Relaxed structures: C2/c BiVO4(010) on P43212 ZnP2(001)

1 cell of BiVO4(010) on 1 of ZnP2(001), with [101] along [100]; the film is strained by −1.4% and −1.6% in the plane and +2.0% along its normal. The learned potential PET-MAD placed the film on the substrate, for up to three pairs of terminations. DFT then relaxed up to 6 Å on each side of the interface, with the rest of the substrate held and the rest of the film rigid, and the same atoms of each slab alone.

The interface (8 Bi, 32 O, 16 P, 8 V and 8 Zn atoms), relaxed in r2SCAN+rVV10:
72
Lattice="5.0366 0 0 0 5.0366 0 0 0 56" pbc="T T F"
P 3.63 1.012 7.618
Zn 2.032 4.403 8.025
P 0.034 0.035 9.013
P 2.632 2.392 8.967
P 0.971 1.59 10.211
Zn 4.339 3.268 10.357
Zn 1.743 0.681 12.21
P 3.431 4.037 12.364
P 2.56 2.422 13.593
P 4.995 4.94 13.558
P 4.124 1.519 14.787
Zn 0.775 3.2 14.941
Zn 3.2 0.775 16.802
P 1.519 4.124 16.956
P 2.422 2.56 18.149
P 4.94 4.995 18.184
P 4.043 3.429 19.385
Zn 0.681 1.734 19.535
Zn 3.294 4.349 21.402
P 1.569 0.961 21.553
P 2.436 2.608 22.733
P 0.044 0.05 22.812
Zn 4.256 1.909 23.996
P 0.984 3.504 24.044
O 3.539 1.911 25.879
O 0.887 0.664 26.136
Bi 2.126 3.967 26.843
V 4.711 1.423 27.009
O 0.412 2.889 27.7
O 3.945 0.242 27.984
O 1.466 0.176 28.842
O 2.927 2.704 28.845
V 2.241 1.418 29.77
Bi 4.725 3.97 29.803
O 3.484 0.727 30.736
O 0.993 2.089 30.71
O 3.498 3.273 31.833
O 0.947 4.581 31.832
Bi 4.738 1.411 32.764
V 2.221 3.926 32.772
O 2.884 0.175 33.701
O 1.555 2.643 33.703
O 0.364 0.174 34.768
O 4.074 2.645 34.764
Bi 2.222 1.407 35.705
V 4.74 3.926 35.698
O 0.98 3.272 36.637
O 3.465 4.582 36.638
O 0.98 0.755 37.729
O 3.465 2.063 37.728
V 4.739 1.408 38.668
Bi 2.22 3.929 38.66
O 4.073 0.124 39.599
O 0.365 2.693 39.597
O 1.556 0.127 40.66
O 2.883 2.692 40.664
V 2.222 1.408 41.594
Bi 4.74 3.925 41.601
O 3.499 0.754 42.533
O 0.946 2.064 42.534
O 3.455 3.263 43.655
O 0.988 4.589 43.656
Bi 4.739 1.412 44.597
V 2.223 3.929 44.612
O 2.958 0.187 45.514
O 1.476 2.642 45.525
O 0.504 0.203 46.501
O 3.925 2.64 46.478
Bi 2.215 1.422 47.376
V 4.736 3.928 47.401
O 0.846 3.171 48.345
O 3.589 4.659 48.351

The strained slab of C2/c BiVO4(010) alone (8 Bi, 32 O and 8 V atoms), relaxed in r2SCAN+rVV10:
48
Lattice="5.0366 0 0 0 5.0366 0 0 0 35.84" pbc="T T F"
O 3.498 2.038 6.745
O 0.761 0.562 6.793
V 4.665 1.396 7.711
Bi 2.141 3.985 7.737
O 0.426 2.769 8.536
O 3.852 0.17 8.71
O 1.407 0.127 9.567
O 2.886 2.724 9.616
V 2.192 1.393 10.493
Bi 4.685 3.926 10.515
O 0.954 2.033 11.45
O 3.417 0.714 11.46
O 3.459 3.246 12.585
O 0.907 4.554 12.584
Bi 4.699 1.384 13.516
V 2.181 3.899 13.524
O 2.844 0.148 14.453
O 1.516 2.615 14.455
O 0.325 0.147 15.52
O 4.035 2.618 15.516
Bi 2.182 1.379 16.456
V 4.7 3.899 16.45
O 0.941 3.245 17.389
O 3.425 4.555 17.389
O 0.94 0.727 18.481
O 3.426 2.036 18.48
V 4.699 1.381 19.42
Bi 2.18 3.902 19.412
O 0.326 2.666 20.349
O 4.034 0.097 20.351
O 1.516 0.099 21.412
O 2.843 2.665 21.416
V 2.182 1.38 22.346
Bi 4.7 3.898 22.353
O 3.459 0.727 23.285
O 0.907 2.037 23.285
O 3.416 3.236 24.407
O 0.948 4.561 24.407
Bi 4.699 1.385 25.349
V 2.183 3.901 25.364
O 2.918 0.16 26.266
O 1.436 2.615 26.276
O 3.885 2.613 27.23
O 0.465 0.176 27.253
Bi 2.176 1.394 28.128
V 4.697 3.901 28.153
O 0.806 3.144 29.097
O 3.549 4.631 29.103

The interface (8 Bi, 32 O, 16 P, 8 V and 8 Zn atoms), relaxed in r2SCAN+rVV10:
72
Lattice="5.0366 0 0 0 5.0366 0 0 0 56" pbc="T T F"
P 3.63 1.012 7.61
Zn 2.032 4.403 8.017
P 0.034 0.035 9.005
P 2.632 2.392 8.959
P 0.971 1.59 10.203
Zn 4.339 3.268 10.349
Zn 1.743 0.681 12.202
P 3.431 4.037 12.356
P 4.995 4.94 13.55
P 2.56 2.422 13.585
P 4.124 1.519 14.779
Zn 0.775 3.2 14.933
Zn 3.2 0.775 16.794
P 1.519 4.124 16.947
P 2.422 2.56 18.141
P 4.94 4.995 18.176
P 4.043 3.429 19.377
Zn 0.68 1.734 19.526
Zn 3.292 4.347 21.394
P 1.567 0.959 21.545
P 2.434 2.606 22.724
P 0.043 0.048 22.804
Zn 4.252 1.906 23.988
P 0.982 3.5 24.034
O 3.529 1.905 25.867
O 0.879 0.659 26.132
Bi 2.11 3.961 26.837
V 4.698 1.417 27.001
O 0.393 2.883 27.692
O 3.928 0.24 27.976
O 1.452 0.177 28.84
O 2.906 2.698 28.848
V 2.221 1.415 29.774
Bi 4.707 3.965 29.801
O 3.465 0.718 30.739
O 0.97 2.088 30.715
O 3.484 3.257 31.815
O 0.919 4.584 31.819
V 2.203 3.923 32.749
Bi 4.723 1.404 32.755
O 2.857 0.163 33.688
O 1.547 2.647 33.688
O 0.338 0.163 34.78
O 4.066 2.648 34.779
Bi 2.2 1.403 35.711
V 4.722 3.922 35.719
O 3.436 4.585 36.648
O 0.968 3.256 36.65
O 0.966 0.738 37.711
O 3.437 2.065 37.715
V 4.722 1.404 38.645
Bi 2.204 3.923 38.652
O 4.066 0.129 39.585
O 0.339 2.681 39.584
O 1.548 0.13 40.675
O 2.856 2.681 40.676
V 2.203 1.403 41.615
Bi 4.718 3.921 41.607
O 3.487 0.738 42.546
O 0.918 2.067 42.544
O 3.435 3.252 43.649
O 0.969 4.585 43.653
Bi 4.721 1.408 44.598
V 2.204 3.922 44.609
O 2.933 0.183 45.513
O 1.46 2.64 45.523
O 0.485 0.194 46.51
O 3.91 2.634 46.478
Bi 2.199 1.408 47.38
V 4.714 3.92 47.407
O 3.557 4.655 48.349
O 0.815 3.162 48.354

The strained slab of C2/c BiVO4(010) alone (8 Bi, 32 O and 8 V atoms), relaxed in r2SCAN+rVV10:
48
Lattice="5.0366 0 0 0 5.0366 0 0 0 35.84" pbc="T T F"
O 3.491 2.042 6.739
O 0.755 0.562 6.788
V 4.652 1.388 7.705
Bi 2.124 3.972 7.732
O 0.412 2.752 8.543
O 3.837 0.153 8.692
O 1.394 0.117 9.569
O 2.867 2.708 9.612
V 2.168 1.386 10.496
Bi 4.666 3.915 10.513
O 3.394 0.705 11.462
O 0.928 2.032 11.451
O 3.442 3.228 12.567
O 0.876 4.554 12.571
Bi 4.681 1.375 13.508
V 2.161 3.893 13.502
O 2.815 0.134 14.44
O 1.505 2.618 14.441
O 0.296 0.133 15.532
O 4.024 2.619 15.531
Bi 2.158 1.373 16.463
V 4.679 3.892 16.471
O 0.926 3.227 17.402
O 3.394 4.556 17.4
O 0.924 0.709 18.463
O 3.395 2.036 18.467
V 4.679 1.375 19.398
Bi 2.162 3.893 19.404
O 4.023 0.1 20.337
O 0.296 2.652 20.336
O 1.506 0.101 21.428
O 2.814 2.652 21.428
V 2.161 1.374 22.367
Bi 4.676 3.892 22.36
O 3.445 0.709 23.299
O 0.875 2.037 23.296
O 3.393 3.223 24.401
O 0.927 4.555 24.405
Bi 4.679 1.379 25.35
V 2.162 3.893 25.361
O 2.891 0.154 26.266
O 1.418 2.61 26.275
O 3.868 2.605 27.23
O 0.442 0.165 27.262
Bi 2.157 1.379 28.132
V 4.671 3.891 28.159
O 0.773 3.132 29.106
O 3.515 4.625 29.102
